Relaxed crystal structures

LaPtSbO6 (P312), relaxed in r2SCAN:
{"group": "P312", "cell": {"a": 5.274, "c": 5.214}, "sites": [["La", "1a", 0, 0, 0], ["Pt", "1d", "1/3", "2/3", 0.5], ["Sb", "1f", "2/3", "1/3", 0.5], ["O", "6l", 0.3657, 0.0026, 0.2899]]}

CaPtTeO6 (P312), relaxed in r2SCAN:
{"group": "P312", "cell": {"a": 5.204, "c": 5.017}, "sites": [["Ca", "1a", 0, 0, 0], ["Pt", "1d", "1/3", "2/3", 0.5], ["Te", "1f", "2/3", "1/3", 0.5], ["O", "6l", 0.3677, 0.0099, 0.7133]]}

SrPtTeO6 (P312), relaxed in r2SCAN:
{"group": "P312", "cell": {"a": 5.232, "c": 5.404}, "sites": [["Sr", "1a", 0, 0, 0], ["Pt", "1d", "1/3", "2/3", 0.5], ["Te", "1f", "2/3", "1/3", 0.5], ["O", "6l", 0.3734, 0.01, 0.6998]]}
